Relaxed point defects in DyNbO4 (I41/a)

Each is one defect in a periodic cell, named by the atoms that it adds and removes. Nearby atoms may have rearranged, and its site needn't be the most stable one. Unless it was free, the lattice is the bulk crystal's, which may come from another functional.

One interstitial Ag atom (AgDy10Nb10O40, charge -1, atomic moments summing to 1.9 μB), loosely relaxed in r2SCAN:
61
Lattice="7.7867 2.5956 -5.4826 -2.5956 7.7867 -5.4826 7.7867 2.5956 5.4826" pbc="T T T"
O 6.228 10.342 -7.884
O 4.186 7.721 -7.838
Nb 5.141 9.101 -6.935
Dy 7.781 6.476 -6.833
O 8.942 9.914 -5.964
O 6.385 8.126 -5.86
O 1.273 8.111 -5.845
O 1.303 5.53 -5.108
O 6.508 5.564 -5.076
O 3.846 7.39 -5.1
O -1.293 7.485 -5.103
O 6.446 10.753 -5.117
O 8.933 7.307 -5.011
O 11.845 10.899 -5.002
Ag 10.377 9.128 -4.309
Nb 10.356 6.324 -4.187
Dy 2.592 3.879 -4.139
Dy 7.787 3.9 -4.112
Nb -0.031 6.479 -4.134
Nb 5.208 6.52 -4.109
Dy 2.627 9.063 -4.124
Dy 7.623 9.113 -4.134
Nb 10.375 11.852 -4.057
O 9.421 5.13 -3.091
O -0.973 5.203 -3.092
O 4.195 5.243 -3.125
O 11.415 7.55 -3.09
O 1.044 7.677 -3.127
O 6.135 7.817 -3.089
O 6.313 2.637 -2.98
O 9.201 10.553 -3.016
O 3.624 2.641 -2.413
O 1.602 4.994 -2.387
O 12.021 5.073 -2.388
O 6.824 5.264 -2.394
O 13.955 7.797 -2.393
O 3.623 7.919 -2.41
O 6.717 10.417 -2.373
O 8.733 7.844 -2.349
Nb 2.586 6.473 -1.673
Nb 2.662 1.27 -1.47
Nb 12.924 6.472 -1.472
Dy 5.211 3.94 -1.362
Nb 7.811 6.518 -1.372
Dy 10.415 3.833 -1.347
Dy 5.145 9.114 -1.319
Dy 10.364 9.074 -1.311
O 3.996 5.587 -0.461
O 1.421 2.274 -0.371
O 9.1 5.553 -0.4
O 14.213 5.613 -0.361
O 11.684 7.426 -0.409
O 6.511 2.23 -0.342
O 6.55 7.503 -0.335
O 3.962 2.913 0.322
O 11.591 4.833 0.333
O 6.547 4.871 0.336
Dy 5.315 6.497 1.326
Nb 7.777 3.898 1.405
O 6.754 2.658 2.398
O 8.771 5.164 2.378

One interstitial Ag atom (AgDy10Nb10O40, charge -3), loosely relaxed in r2SCAN:
61
Lattice="7.7867 2.5956 -5.4826 -2.5956 7.7867 -5.4826 7.7867 2.5956 5.4826" pbc="T T T"
O 6.747 7.936 -8.601
O 6.04 10.542 -7.896
O 4.298 7.535 -7.804
Nb 5.205 9.058 -7.055
Dy 7.762 6.654 -6.93
Dy 2.526 6.612 -6.641
O 6.536 8.379 -5.89
O 3.964 9.797 -5.902
O 9.039 10.205 -5.766
O 1.14 7.907 -5.527
O 9.131 7.491 -5.347
O 11.806 10.776 -5.207
O 1.238 5.453 -5.072
O 6.505 5.797 -5.128
O -1.413 7.516 -5.121
O 3.867 7.284 -4.972
Nb 10.273 5.935 -4.716
Dy 7.615 3.913 -4.22
Nb -0.019 6.594 -4.181
Dy 2.664 3.934 -4.131
Nb 10.312 11.414 -4.14
Nb 5.26 6.519 -3.956
Dy 2.625 8.942 -4.011
Dy 7.629 9.345 -4.028
Ag 10.346 8.644 -3.835
O 11.768 7.029 -3.415
O 4.468 4.973 -3.274
O 9.528 5.037 -3.286
O 6.151 2.397 -3.126
O 6.165 7.967 -3.054
O 0.87 7.731 -3.004
O 9.255 10.817 -2.568
O 6.873 5.341 -2.465
O 1.747 5.328 -2.385
O 6.633 10.679 -2.383
O 3.634 7.634 -2.332
O 8.69 8 -2.312
O 12.146 4.77 -2.166
O 3.275 2.981 -2.14
Nb 12.84 6.472 -1.706
Dy 5.318 3.752 -1.427
Dy 10.31 3.901 -1.352
Nb 7.803 6.61 -1.372
Dy 5.117 9.232 -1.369
Nb 2.737 1.425 -1.21
Nb 2.607 6.477 -1.168
O 9.185 5.671 -0.563
O 11.583 7.363 -0.615
O 4.091 5.43 -0.54
O 14.193 5.73 -0.488
O 1.059 2.353 -0.442
O 6.498 7.501 -0.34
O 4.236 2.639 0.172
O 6.631 4.8 0.266
O 9.041 3.149 0.442
O 11.546 4.755 0.606
Dy 5.271 6.397 1.276
Nb 7.788 4.003 1.561
O 8.665 5.525 2.224
O 6.706 2.604 2.352
O 6.289 5.202 2.992

One interstitial Ag atom (AgDy10Nb10O40, charge -2, atomic moments summing to 0.9 μB), loosely relaxed in r2SCAN:
61
Lattice="7.7867 2.5956 -5.4826 -2.5956 7.7867 -5.4826 7.7867 2.5956 5.4826" pbc="T T T"
O 6.176 10.303 -7.857
O 4.262 7.825 -7.815
Dy 7.843 6.422 -6.89
Nb 5.147 9.169 -6.729
O 4.077 5.068 -5.865
O 6.401 7.949 -5.851
O 1.25 8.137 -5.908
O 8.886 9.98 -5.918
O 1.319 5.478 -5.158
O 6.643 5.499 -5.117
O -1.365 7.343 -5.067
O 9.127 7.438 -5.149
O 3.82 7.528 -5.132
O 6.097 10.411 -5.144
O 11.553 10.708 -5.118
Nb 5.218 6.489 -4.33
Dy 7.823 3.841 -4.152
Nb -0.036 6.408 -4.164
Dy 2.74 4.015 -4.096
Nb 10.409 6.494 -4.094
Dy 7.712 8.915 -4.081
Dy 2.513 9.074 -4.149
Nb 10.358 11.687 -3.957
O 9.488 5.082 -3.237
O 4.383 5.259 -3.161
O 0.896 7.757 -3.217
O 6.233 2.637 -3.058
O -0.885 5.1 -3.116
O 6.044 7.698 -3.14
O 11.334 7.799 -3.079
O 9.502 10.145 -3.074
O 1.74 5.207 -2.375
O 11.953 5.181 -2.386
O 8.717 7.639 -2.387
O 3.693 2.724 -2.302
O 7.008 5.139 -2.311
O 3.397 7.794 -2.327
O 6.773 10.205 -2.312
Dy 10.366 3.833 -1.572
Nb 2.609 1.281 -1.538
Dy 5.258 3.99 -1.364
Dy 5.134 8.995 -1.375
Dy 10.382 9.084 -1.37
Nb 13.005 6.369 -1.311
Nb 2.565 6.506 -1.274
Nb 7.83 6.415 -1.231
O 14.535 5.603 -0.508
O 1.372 2.2 -0.442
O 6.3 2.272 -0.391
O 9.32 5.523 -0.426
O 3.939 5.581 -0.34
O 6.512 7.479 -0.33
O 6.57 5.016 0.313
O 12.15 5.273 0.281
O 3.955 3.045 0.415
Ag 10.323 3.874 1.211
Dy 5.168 6.515 1.421
Nb 7.554 3.886 1.54
O 6.696 2.433 2.423
O 8.767 5.28 2.367
O 6.199 5.088 3.056

One interstitial Ag atom (AgDy10Nb10O40, atomic moments summing to 0.9 μB), loosely relaxed in r2SCAN:
61
Lattice="7.7867 2.5956 -5.4826 -2.5956 7.7867 -5.4826 7.7867 2.5956 5.4826" pbc="T T T"
O 6.156 10.289 -7.875
O 4.344 7.783 -7.776
Dy 7.766 6.407 -6.874
Nb 5.246 9.053 -6.745
O 9.21 10.089 -5.874
O 6.583 8.056 -5.822
O 1.604 8.168 -5.835
O 6.446 10.6 -5.22
O 6.356 5.422 -5.11
O 1.297 5.585 -5.139
O 9.095 7.361 -5.14
O -1.136 7.494 -5.071
O 4.035 7.514 -5.107
O 11.928 10.738 -5.139
Nb 10.53 11.664 -4.306
Dy 7.751 3.838 -4.086
Dy 2.517 4.017 -4.116
Nb 5.198 6.47 -4.069
Dy 7.876 8.928 -4.115
Dy 2.649 9.104 -4.085
Nb 0.05 6.446 -4.012
Nb 10.345 6.495 -4.021
O 9.709 10.284 -3.293
O 6.029 2.558 -3.123
O -0.965 5.128 -3.133
O 9.375 5.134 -3.074
O 4.118 5.252 -3.078
O 6.278 7.689 -3.077
O 1.023 7.812 -3.075
O 11.353 7.814 -3.139
O 6.743 5.118 -2.399
O 12.033 5.246 -2.393
O 1.518 5.268 -2.438
O 8.874 7.675 -2.436
O 3.653 7.821 -2.395
O 13.837 7.748 -2.292
O 3.257 2.798 -2.178
O 7.139 10.14 -2.178
Nb 7.764 6.435 -1.476
Nb 2.632 6.505 -1.474
Dy 5.044 3.832 -1.395
Dy 10.391 3.877 -1.433
Dy 5.353 9.106 -1.393
Dy 10.414 9.126 -1.392
Nb 12.939 6.479 -1.258
Nb 2.603 1.278 -0.943
O 8.974 5.448 -0.393
O 3.824 5.55 -0.396
O 6.569 7.383 -0.395
O 1.013 2.184 -0.345
O 6.515 2.325 -0.344
O 14.271 5.423 -0.342
O 11.595 7.476 -0.343
O 6.252 4.792 0.344
O 11.743 4.939 0.262
O 3.747 2.85 0.411
Nb 7.653 3.871 1.176
Dy 5.198 6.468 1.384
Ag 10.388 3.878 1.765
O 8.469 5.257 2.188
O 6.967 2.594 2.359

One interstitial Ag atom (AgDy24Nb24O96, charge +1), relaxed in r2SCAN:
145
Lattice="7.7867 7.7867 5.4826 7.7867 -7.7867 -5.4826 -5.1911 5.1911 -10.9652" pbc="T T T"
Dy 2.587 -1.3 -15.069
O 4.21 -0.019 -14.078
O 3.486 -2.607 -13.325
O 1.62 0.019 -13.321
Dy 5.171 -1.348 -12.358
Nb 2.601 1.295 -12.316
O 6.53 2.269 -11.368
O 3.896 0.291 -11.337
O 1.296 2.292 -11.34
O 3.781 2.842 -10.694
O 1.138 4.865 -10.652
O 6.607 4.944 -10.699
O 3.866 -2.275 -10.588
O 6.513 -0.398 -10.617
O 1.288 -0.322 -10.615
O -1.271 2.94 -10.625
O 9.243 2.924 -10.648
O -3.93 4.839 -10.617
Nb -2.601 3.886 -9.656
Nb 2.45 3.907 -9.733
Nb 7.94 3.887 -9.727
Dy 5.19 -3.913 -9.582
Nb 2.58 -1.286 -9.613
Dy 5.236 1.117 -9.629
Dy -0.001 1.31 -9.6
Dy -0.073 6.506 -9.599
Dy 5.132 6.677 -9.616
Nb 7.795 -1.315 -9.546
Ag 5.196 3.899 -9.356
O 7.034 2.539 -8.71
O 3.348 5.253 -8.708
O 6.83 -2.632 -8.584
O 3.576 -0.016 -8.601
O 8.81 -0.023 -8.589
O 1.698 2.613 -8.611
O -1.711 5.198 -8.63
O 8.68 5.192 -8.604
O 1.559 7.815 -8.568
O 6.8 7.806 -8.573
O 0.996 0.031 -7.884
O 6.212 -0.045 -7.898
O 9.518 2.588 -7.85
O -1.018 7.794 -7.868
O 4.176 7.815 -7.879
O 6.102 -5.222 -7.815
O 4.25 -2.6 -7.845
O -0.895 2.591 -7.847
O 0.86 5.21 -7.84
O 4.407 2.515 -7.682
O 5.978 5.269 -7.667
Nb 5.203 -1.301 -6.865
Dy 2.627 1.311 -6.85
Dy 7.843 1.302 -6.874
Dy 2.547 6.48 -6.864
Nb 0.012 9.06 -6.904
Nb 5.213 9.059 -6.865
Dy 7.76 -3.917 -6.844
Nb -0.003 3.889 -6.804
Nb 10.382 3.886 -6.792
Dy 7.766 6.484 -6.837
Nb 5.188 3.889 -6.582
O 3.921 -0.327 -5.869
O 9.112 -0.35 -5.873
O 11.736 2.948 -5.86
O -1.358 4.808 -5.858
O 1.297 8.141 -5.861
O 3.944 10.034 -5.874
O 6.475 -2.263 -5.846
O 1.338 2.938 -5.842
O 6.611 2.926 -5.791
O 3.761 4.841 -5.802
O 9.052 4.864 -5.831
O 6.496 8.112 -5.839
O 6.451 -4.867 -5.101
O 9.06 -2.959 -5.121
O 3.881 -2.939 -5.113
O 6.521 0.344 -5.141
O 1.342 0.366 -5.133
O 11.71 0.366 -5.139
O -1.268 2.253 -5.107
O 4 2.315 -5.081
O 9.152 2.273 -5.139
O 1.242 5.517 -5.115
O 6.396 5.47 -5.074
O 3.907 7.422 -5.125
Nb 5.18 -3.877 -4.105
Nb 10.348 -3.899 -4.104
Dy 2.592 -1.293 -4.143
Dy 7.789 -1.303 -4.137
Nb 0.019 1.273 -4.122
Nb 5.251 1.276 -4.088
Nb 10.414 1.293 -4.121
Dy 2.563 3.876 -4.076
Dy 7.814 3.892 -4.081
Nb 5.164 6.5 -4.051
Dy 2.652 9.065 -4.122
O 4.308 10.352 -3.15
O 6.132 -2.579 -3.124
O 11.325 -2.58 -3.14
O 4.243 -0.014 -3.149
O 9.428 -0.011 -3.145
O 0.932 2.573 -3.082
O 6.178 2.58 -3.062
O 11.317 2.616 -3.119
O 4.208 5.181 -3.081
O 9.425 5.221 -3.106
O 6.194 7.782 -3.102
O 3.527 -2.606 -2.396
O 8.737 -2.63 -2.407
O 1.654 0.004 -2.408
O 6.81 0.015 -2.414
O 12.014 0.03 -2.416
O 3.542 2.591 -2.368
O 8.753 2.6 -2.376
O 1.614 5.181 -2.376
O 6.824 5.2 -2.371
O 3.624 7.756 -2.41
Dy 10.375 -1.301 -1.473
Dy 5.14 -1.291 -1.417
Nb 2.556 1.315 -1.377
Nb 7.749 1.325 -1.403
Dy 5.176 3.895 -1.365
Dy 10.374 3.926 -1.386
Nb 2.605 6.486 -1.412
Nb 7.801 6.519 -1.416
Dy 5.227 9.098 -1.38
Nb 12.937 1.282 -1.325
O 3.836 0.344 -0.388
O 9.028 0.322 -0.404
O 14.272 0.302 -0.364
O 1.255 2.243 -0.357
O 6.468 2.244 -0.356
O 11.625 2.287 -0.371
O 3.879 5.553 -0.38
O 9.087 5.575 -0.406
O 6.524 7.452 -0.373
O 3.853 2.951 0.357
O 9.027 2.984 0.35
O 6.455 4.842 0.363
Dy 5.193 6.504 1.344
Nb 7.726 3.913 1.393
O 8.72 5.218 2.329
O 6.85 7.766 2.349
O 6.144 5.195 3.08
Dy 7.825 6.492 4.061

One interstitial Ag atom (AgDy24Nb24O96, charge +3), relaxed in r2SCAN:
145
Lattice="7.7867 7.7867 5.4826 7.7867 -7.7867 -5.4826 -5.1911 5.1911 -10.9652" pbc="T T T"
Dy 2.539 -1.326 -15.068
O 4.11 0.012 -14.038
O 1.534 -0.026 -13.354
O 3.416 -2.564 -13.272
Dy 5.138 -1.352 -12.357
Nb 2.585 1.243 -12.389
O 3.923 0.4 -11.355
O 6.615 2.311 -11.345
O 1.492 2.358 -11.276
O 6.529 -0.413 -10.617
O 1.33 -0.316 -10.645
O -1.237 2.887 -10.649
O 9.303 2.925 -10.619
O -4.001 4.829 -10.597
O 1.055 4.856 -10.621
O 3.864 -2.198 -10.545
O 4.036 2.977 -10.428
O 6.325 4.838 -10.434
Nb 7.966 3.805 -9.698
Nb -2.603 3.877 -9.725
Nb 2.39 3.989 -9.68
Dy 5.199 -3.868 -9.579
Dy 5.308 1.091 -9.632
Dy 0.041 1.305 -9.6
Dy -0.124 6.505 -9.587
Dy 5.031 6.723 -9.623
Nb 7.81 -1.305 -9.519
Nb 2.586 -1.236 -9.548
Ag 5.184 3.905 -9.094
O 7.068 2.446 -8.707
O 3.302 5.35 -8.704
O 6.841 -2.614 -8.565
O 8.859 -0.033 -8.558
O 3.594 0.075 -8.594
O 1.736 2.625 -8.595
O 8.631 5.149 -8.592
O -1.766 5.183 -8.65
O 6.755 7.748 -8.573
O 1.504 7.83 -8.538
O 1.038 0.019 -7.894
O 6.234 -0.046 -7.858
O 9.513 2.605 -7.865
O 0.863 5.171 -7.873
O -1.082 7.814 -7.878
O 6.136 -5.163 -7.834
O 4.249 -2.547 -7.818
O -0.839 2.561 -7.832
O 4.159 7.835 -7.826
O 4.424 2.704 -7.665
O 5.959 5.08 -7.655
Nb 0.017 9.058 -6.929
Dy 7.768 -3.904 -6.813
Nb 5.233 -1.296 -6.809
Dy 2.62 1.314 -6.835
Dy 7.889 1.268 -6.842
Nb 0 3.877 -6.778
Nb 10.368 3.887 -6.764
Dy 7.77 6.448 -6.832
Dy 2.512 6.507 -6.84
Nb 5.24 9.055 -6.83
Nb 5.192 3.884 -6.261
O 11.763 2.996 -5.857
O -1.372 4.814 -5.882
O 3.988 10.074 -5.858
O 6.486 -2.288 -5.796
O 9.145 -0.379 -5.845
O 3.946 -0.292 -5.838
O 1.378 2.957 -5.828
O 9.014 4.841 -5.808
O 6.517 8.063 -5.822
O 1.287 8.163 -5.847
O 6.641 2.828 -5.665
O 3.738 4.922 -5.685
O 6.371 -4.928 -5.132
O 3.903 -2.967 -5.092
O 9.055 -3.002 -5.054
O 6.538 0.285 -5.118
O 1.366 0.396 -5.115
O 11.743 0.404 -5.096
O -1.231 2.296 -5.107
O 9.21 2.269 -5.131
O 4.077 2.385 -5.094
O 6.322 5.38 -5.091
O 1.217 5.519 -5.119
O 3.931 7.466 -5.103
Nb 5.171 -3.921 -4.058
Dy 2.591 -1.295 -4.135
Dy 7.82 -1.332 -4.096
Nb 5.3 1.241 -4.068
Nb 0.024 1.285 -4.113
Nb 10.438 1.296 -4.067
Dy 2.684 9.08 -4.095
Nb 10.354 -3.908 -4.038
Dy 2.528 3.884 -4.029
Dy 7.861 3.875 -4.03
Nb 5.143 6.52 -4.016
O 4.346 10.377 -3.15
O 6.187 -2.661 -3.057
O 11.339 -2.574 -3.104
O 4.252 -0.015 -3.141
O 9.427 -0.006 -3.115
O 0.939 2.57 -3.06
O 11.368 2.623 -3.078
O 9.437 5.227 -3.083
O 6.243 7.751 -3.086
O 6.201 2.543 -3.012
O 4.192 5.21 -3.032
O 3.556 -2.645 -2.409
O 1.649 -0.003 -2.407
O 6.789 0.002 -2.412
O 3.541 2.587 -2.363
O 8.783 2.592 -2.358
O 6.825 5.185 -2.366
O 3.677 7.771 -2.396
O 8.761 -2.589 -2.315
O 11.989 0.027 -2.349
O 1.612 5.181 -2.35
Dy 5.149 -1.314 -1.416
Dy 10.375 -1.281 -1.428
Nb 2.533 1.32 -1.375
Nb 7.709 1.34 -1.412
Nb 12.94 1.358 -1.374
Dy 10.378 3.945 -1.366
Nb 2.632 6.492 -1.416
Nb 7.796 6.522 -1.422
Dy 5.253 9.133 -1.36
Dy 5.162 3.895 -1.342
O 3.776 0.295 -0.378
O 8.926 0.308 -0.374
O 1.196 2.196 -0.362
O 11.563 2.203 -0.385
O 3.874 5.567 -0.351
O 9.094 5.611 -0.407
O 14.051 0.211 -0.309
O 6.441 2.235 -0.332
O 6.558 7.476 -0.349
O 3.797 2.931 0.356
O 8.985 3.039 0.366
O 6.437 4.861 0.367
Nb 7.68 3.944 1.429
Dy 5.186 6.524 1.368
O 8.706 5.244 2.334
O 6.814 7.829 2.399
O 6.165 5.198 3.075
Dy 7.808 6.508 4.063

One interstitial Ag atom (AgDy24Nb24O96, charge +2, atomic moments summing to 0.9 μB), relaxed in r2SCAN:
145
Lattice="7.7867 7.7867 5.4826 7.7867 -7.7867 -5.4826 -5.1911 5.1911 -10.9652" pbc="T T T"
Dy 2.558 -1.321 -15.065
O 4.15 -0.004 -14.048
O 3.452 -2.595 -13.298
O 1.566 -0.016 -13.339
Dy 5.153 -1.353 -12.352
Nb 2.581 1.254 -12.359
O 3.896 0.339 -11.341
O 1.4 2.325 -11.303
O 6.572 2.284 -11.349
O 3.86 -2.242 -10.564
O 6.515 -0.406 -10.613
O 1.301 -0.312 -10.63
O -1.258 2.919 -10.629
O 3.925 2.915 -10.556
O 9.269 2.923 -10.625
O -3.967 4.832 -10.604
O 1.091 4.859 -10.626
O 6.446 4.882 -10.562
Nb 7.941 3.845 -9.716
Nb -2.607 3.879 -9.679
Nb 2.427 3.945 -9.716
Dy 5.193 -3.892 -9.574
Nb 2.577 -1.26 -9.588
Dy 5.268 1.103 -9.628
Dy 0.015 1.313 -9.594
Dy -0.101 6.505 -9.585
Dy 5.075 6.697 -9.617
Nb 7.797 -1.31 -9.526
Ag 5.185 3.901 -9.191
O 7.059 2.49 -8.7
O 3.305 5.3 -8.698
O 6.833 -2.621 -8.562
O 3.577 0.024 -8.598
O 8.828 -0.031 -8.564
O 1.717 2.635 -8.596
O -1.746 5.194 -8.635
O 8.648 5.155 -8.589
O 6.774 7.772 -8.572
O 1.529 7.825 -8.545
O 1.006 0.038 -7.877
O 6.216 -0.045 -7.872
O -1.055 7.805 -7.868
O 6.124 -5.195 -7.824
O 4.253 -2.582 -7.821
O -0.874 2.583 -7.836
O 9.524 2.583 -7.836
O 0.838 5.212 -7.829
O 4.165 7.82 -7.846
O 4.421 2.59 -7.665
O 5.953 5.189 -7.655
Nb 0.015 9.056 -6.909
Dy 7.763 -3.908 -6.818
Nb 5.218 -1.301 -6.83
Dy 2.619 1.312 -6.837
Dy 7.865 1.284 -6.848
Nb -0.004 3.883 -6.781
Nb 10.371 3.887 -6.767
Dy 2.524 6.492 -6.843
Dy 7.756 6.461 -6.828
Nb 5.219 9.059 -6.845
Nb 5.186 3.883 -6.421
O 3.927 -0.315 -5.851
O -1.368 4.81 -5.855
O 3.96 10.048 -5.858
O 6.476 -2.275 -5.806
O 9.126 -0.363 -5.846
O 1.359 2.947 -5.829
O 11.746 2.969 -5.847
O 9.032 4.859 -5.809
O 1.289 8.148 -5.845
O 6.503 8.094 -5.827
O 6.629 2.884 -5.727
O 3.746 4.877 -5.74
O 6.408 -4.899 -5.113
O 3.884 -2.955 -5.092
O 9.056 -2.978 -5.078
O 6.525 0.319 -5.121
O 1.352 0.381 -5.118
O 11.722 0.381 -5.109
O -1.252 2.271 -5.1
O 9.174 2.273 -5.122
O 4.043 2.352 -5.082
O 6.351 5.425 -5.078
O 1.232 5.517 -5.099
O 3.914 7.438 -5.104
Nb 5.172 -3.902 -4.076
Nb 10.347 -3.904 -4.061
Dy 2.588 -1.295 -4.132
Dy 7.799 -1.314 -4.106
Nb 0.02 1.28 -4.109
Nb 5.271 1.263 -4.069
Nb 10.422 1.294 -4.088
Dy 2.663 9.068 -4.099
Dy 2.547 3.879 -4.044
Dy 7.832 3.888 -4.048
Nb 5.151 6.506 -4.025
O 6.159 -2.629 -3.079
O 11.325 -2.575 -3.115
O 4.246 -0.018 -3.14
O 9.427 -0.006 -3.119
O 0.935 2.572 -3.062
O 11.343 2.613 -3.088
O 9.427 5.236 -3.086
O 6.212 7.772 -3.091
O 4.324 10.358 -3.144
O 6.189 2.564 -3.03
O 4.198 5.191 -3.048
O 3.541 -2.624 -2.396
O 1.65 -0.001 -2.399
O 6.798 0.008 -2.403
O 12.006 0.022 -2.367
O 3.542 2.583 -2.36
O 8.763 2.603 -2.357
O 6.819 5.199 -2.365
O 3.645 7.76 -2.391
O 8.743 -2.612 -2.349
O 1.615 5.176 -2.347
Dy 5.144 -1.301 -1.409
Dy 10.372 -1.292 -1.439
Nb 2.541 1.317 -1.368
Nb 7.725 1.336 -1.4
Dy 10.371 3.937 -1.37
Nb 2.617 6.487 -1.4
Nb 7.798 6.523 -1.413
Dy 5.236 9.114 -1.362
Nb 12.936 1.329 -1.349
Dy 5.166 3.895 -1.346
O 3.806 0.324 -0.377
O 8.968 0.315 -0.379
O 11.593 2.249 -0.372
O 3.876 5.556 -0.353
O 9.085 5.591 -0.396
O 6.536 7.46 -0.355
O 14.152 0.258 -0.328
O 1.222 2.219 -0.349
O 6.446 2.237 -0.339
O 3.82 2.942 0.364
O 9 3.007 0.364
O 6.444 4.849 0.374
Nb 7.702 3.927 1.419
Dy 5.188 6.511 1.364
O 8.713 5.226 2.344
O 6.834 7.794 2.379
O 6.149 5.198 3.086
Dy 7.812 6.497 4.07

One interstitial N atom (Dy10NNb10O40, charge -2, atomic moments summing to 0.8 μB), loosely relaxed in r2SCAN:
61
Lattice="7.7867 2.5956 -5.4826 -2.5956 7.7867 -5.4826 7.7867 2.5956 5.4826" pbc="T T T"
O 6.078 10.304 -7.869
O 4.343 7.784 -7.821
Dy 7.843 6.408 -6.824
Nb 5.19 9.079 -6.751
O 1.249 8.221 -5.887
O 9.08 10.255 -5.88
O 3.87 4.943 -5.796
O 6.517 8.067 -5.828
O 6.379 5.39 -5.227
O 6.406 10.662 -5.196
O -1.437 7.341 -5.103
O 3.923 7.536 -5.1
O 11.696 10.693 -5.106
O 1.431 5.715 -4.999
O 8.582 6.861 -4.779
N 10.118 8.289 -4.788
Nb 10.331 11.742 -4.263
Dy 7.784 3.891 -4.153
Nb 5.209 6.471 -4.176
Dy 7.955 8.987 -4.177
Dy 2.569 3.977 -4.08
Nb -0.054 6.502 -4.137
Dy 2.511 9.11 -4.079
Nb 10.406 6.567 -3.881
O 6.078 2.611 -3.226
O 4.258 5.206 -3.198
O 0.803 7.877 -3.173
O -0.814 5.089 -3.134
O 6.214 7.655 -3.075
O 9.42 10.55 -3.08
O 9.327 5.133 -3.021
O 11.604 7.774 -2.85
O 6.844 10.264 -2.477
O 3.529 2.709 -2.356
O 6.816 5.103 -2.401
O 11.946 5.246 -2.365
O 3.454 7.882 -2.352
O 8.887 7.811 -2.307
O 1.758 5.155 -2.124
Nb 2.59 1.27 -1.551
Nb 7.801 6.45 -1.487
Dy 5.185 3.894 -1.392
Dy 10.311 3.916 -1.373
Nb 12.919 6.58 -1.37
Dy 5.169 9.015 -1.418
Dy 10.426 9.179 -1.352
Nb 2.709 6.501 -1.176
O 4.441 5.819 -0.665
O 1.234 2.014 -0.507
O 6.382 2.23 -0.403
O 14.15 5.425 -0.444
O 9.058 5.624 -0.357
O 6.668 7.468 -0.369
O 3.861 3.13 0.45
O 6.553 4.794 0.399
O 11.569 4.968 0.352
Nb 7.801 3.837 1.405
Dy 5.258 6.465 1.365
O 6.84 2.505 2.326
O 8.857 5.112 2.36
O 6.309 5.083 3.085

One interstitial N atom (Dy10NNb10O40, charge +2, atomic moments summing to 0.8 μB), loosely relaxed in r2SCAN:
61
Lattice="7.7867 2.5956 -5.4826 -2.5956 7.7867 -5.4826 7.7867 2.5956 5.4826" pbc="T T T"
N 4.956 9.908 -8.036
O 4.249 7.484 -7.701
Dy 7.855 6.562 -6.961
Nb 4.935 8.594 -6.371
O 6.717 8.305 -5.962
O 1.31 8.021 -5.803
O 9.201 10.19 -5.714
O 6.52 5.76 -5.151
O 9.179 7.577 -5.172
O 1.339 5.463 -5.121
O -1.32 7.563 -5.128
O 6.494 10.776 -5.058
O 3.991 7.424 -5.021
O 11.74 10.81 -4.995
Dy 7.84 4.14 -4.357
Nb -0.002 6.498 -4.236
Nb 10.422 6.497 -4.201
Nb 10.237 11.569 -4.154
Dy 2.632 3.876 -4.125
Dy 7.781 9.102 -4.086
Dy 2.539 9.043 -4.017
Nb 5.29 6.389 -3.883
O -0.909 5.257 -3.17
O 9.464 5.251 -3.19
O 6.372 2.569 -3.131
O 4.273 5.038 -3.064
O 0.805 7.75 -3.067
O 11.419 7.658 -3.086
O 6.084 7.908 -3.103
O 9.472 10.255 -3.082
O 3.785 2.405 -2.46
O 6.733 5.356 -2.49
O 8.41 3.083 -2.421
O 12.031 5.102 -2.36
O 1.734 5.206 -2.364
O 8.691 7.758 -2.399
O 3.537 7.704 -2.302
O 6.87 10.432 -2.336
Nb 12.977 6.508 -1.492
Dy 10.376 3.905 -1.354
Dy 10.329 8.89 -1.37
Nb 2.688 1.285 -1.348
Dy 5.231 3.883 -1.299
Nb 2.595 6.444 -1.254
Nb 7.773 6.502 -1.334
Dy 5.164 9.155 -1.332
O 1.4 2.393 -0.452
O 9.127 5.557 -0.444
O 14.261 5.665 -0.397
O 11.75 7.417 -0.377
O 3.969 5.525 -0.315
O 6.526 7.545 -0.344
O 6.412 2.211 -0.249
O 3.907 2.873 0.302
O 6.583 4.904 0.284
O 11.661 4.857 0.351
Nb 7.789 3.918 1.407
Dy 5.251 6.505 1.387
O 8.811 5.223 2.337
O 6.809 2.617 2.407
O 6.238 5.206 3.036
